Relaxed surfaces of GdIn7Se19Te (P1)

Miller indices refer to the conventional cell with roughly a = 8.7 Å, b = 16.1 Å, c = 9.2 Å, alpha = 88.6°, beta = 114.4°, gamma = 48.6°. A slab's termination, or an adsorbate's site, needn't be the most stable one. Unless it was free, the lattice is the bulk crystal's, which may come from another functional.

A (10-1) slab (2 Gd, 14 In, 38 Se and 2 Te atoms, net moment 14 μB), relaxed in r2SCAN+rVV10 with the first 23 atoms held:
56
Lattice="9.7652 0 0 0.3185 12.838 0 0 0 26.2101" pbc="T T F"
In 3.405 7.189 10.983
In 6.018 10.319 10.991
In 8.207 0.788 11.091
In 0.939 4.023 11.08
Se 5.738 0.075 11.619
Se 8.193 3.39 11.626
Se 5.575 5.969 11.608
Se 8.052 8.933 11.642
Se 3.527 9.79 11.587
Se 2.971 2.636 11.768
Se 0.833 12.324 11.81
Se 1.137 6.49 12.07
Se 3.364 12.702 14.14
Se 0.847 8.986 14.391
Se 5.718 2.839 14.501
Se 8.12 5.875 14.557
Se 0.046 1.671 14.791
Se 2.634 4.837 14.903
Se 7.22 11.335 14.904
Se 5.018 8.322 14.954
In 7.312 1.02 15.381
In 9.856 4.217 15.422
In 2.602 7.402 15.38
Se 8.681 8.863 7.65
Se 6.134 5.13 7.955
Se 3.683 2.043 8.121
Se 1.588 11.831 8.068
Se 5.664 10.65 8.342
Se 7.908 1.009 8.422
Se 0.544 4.484 8.517
Se 2.751 7.485 8.464
In 7.906 3.561 8.939
In 3.178 10.002 8.93
In 5.393 0.352 8.968
Gd 9.762 7.147 9.488
Se 6.649 6.774 9.608
Te 9.398 10.264 9.694
Se 4.234 3.53 9.927
Se 1.804 0.424 9.989
Se 1.349 10.64 16.04
Gd 4.468 10.979 15.974
Te 3.809 1.274 16.159
Se 6.28 4.298 16.417
Se 8.688 7.373 16.358
In 0.409 1.303 17.413
In 7.852 11.023 17.443
In 2.919 4.637 17.543
In 5.392 7.886 17.543
Se 7.683 0.786 18.029
Se 0.278 9.822 18.032
Se 0.453 3.886 18.068
Se 2.882 7.23 18.067
Se 2.771 12.778 18.083
Se 7.428 6.486 18.201
Se 5.024 3.394 18.281
Se 5.613 10.31 18.568

A (10-2) slab (3 Gd, 21 In, 57 Se and 3 Te atoms, net moment 21 μB), relaxed in r2SCAN+rVV10 with the first 32 atoms held:
84
Lattice="11.8233 0 0 5.5978 15.091 0 0 0 28.8695" pbc="T T F"
Se 5.1 4.673 12.038
Te 6.712 0.523 12.115
Se 3.305 8.327 12.222
Se 13.581 11.945 12.272
Se 9.087 3.676 12.888
Se 16.123 14.937 12.931
Se 6.086 11.117 13.136
Se 7.632 7.72 13.172
Se 5.124 1.916 13.809
Se 3.758 5.529 13.851
Se 13.873 9.4 13.973
Se 12.317 13.079 13.999
In 10.664 2.13 14.304
In 9.148 5.924 14.286
In 6.002 13.479 14.266
In 7.249 2.973 14.732
In 5.79 6.779 14.798
Se 10.444 10.293 14.843
In 4.194 10.462 14.867
In 14.428 14.227 14.855
Se 8.364 14.278 14.859
Se 1.184 2.846 15.015
Se 11.572 6.442 14.979
Gd 7.762 9.928 15.173
Se 8.867 1.407 16.168
Se 7.397 5.148 16.178
Se 16.12 12.721 16.241
Se 5.462 8.755 16.473
Te 10.143 8.464 16.647
Se 8.531 12.613 16.57
Se 1.138 1.176 16.754
Se 11.414 4.795 16.804
Se 10.396 3.456 8.064
Se 12.804 7.076 8.317
Se 11.126 10.84 8.348
Se 17.374 14.967 8.527
Se 9.78 14.889 8.596
Se 2.641 3.219 8.684
Se 9.043 5.013 9.104
Se 6.949 9.889 9.498
Se 6.063 12.133 9.47
Se 10.525 1.51 9.662
In 12.743 9.34 9.735
In 11.253 13.097 9.738
In 2.595 5.604 9.75
In 10.999 6.307 10.125
In 7.787 13.957 10.086
Se 7.048 2.343 10.308
In 9.312 10.264 10.299
Se 4.972 6.367 10.355
Se 13.699 13.567 10.433
In 12.729 2.584 10.546
Se 15.107 9.982 10.48
Gd 4.36 1.921 10.576
Se 10.913 8.52 11.541
Se 12.649 4.94 11.709
Se 9.575 12.448 11.677
Se 2.117 0.764 11.981
Se 5.585 0.343 17.438
Se 13.889 7.755 17.531
Se 12.686 11.494 17.452
Se 3.961 4.273 17.585
Se 8.554 9.855 18.337
Se 7.236 13.52 18.391
Se 10.117 5.931 18.517
Se 11.834 2.258 18.584
In 12.668 13.753 18.774
In 3.869 6.516 18.973
In 14.123 9.933 19.008
Gd 5.798 2.72 19.107
In 10.713 10.886 19.197
In 9.324 14.757 19.222
In 2.17 3.397 19.356
In 12.234 7.017 19.466
Se 4.74 10.27 19.639
Se 8.575 3.352 19.742
Se 14.865 14.506 19.816
Se 5.347 8.091 20.343
Se 10.849 13.091 20.625
Se 3.67 1.758 20.776
Se 2.081 5.538 20.848
Se 12.176 9.311 20.764
Se 6.926 4.526 20.941
Te 8.033 1.195 21.119
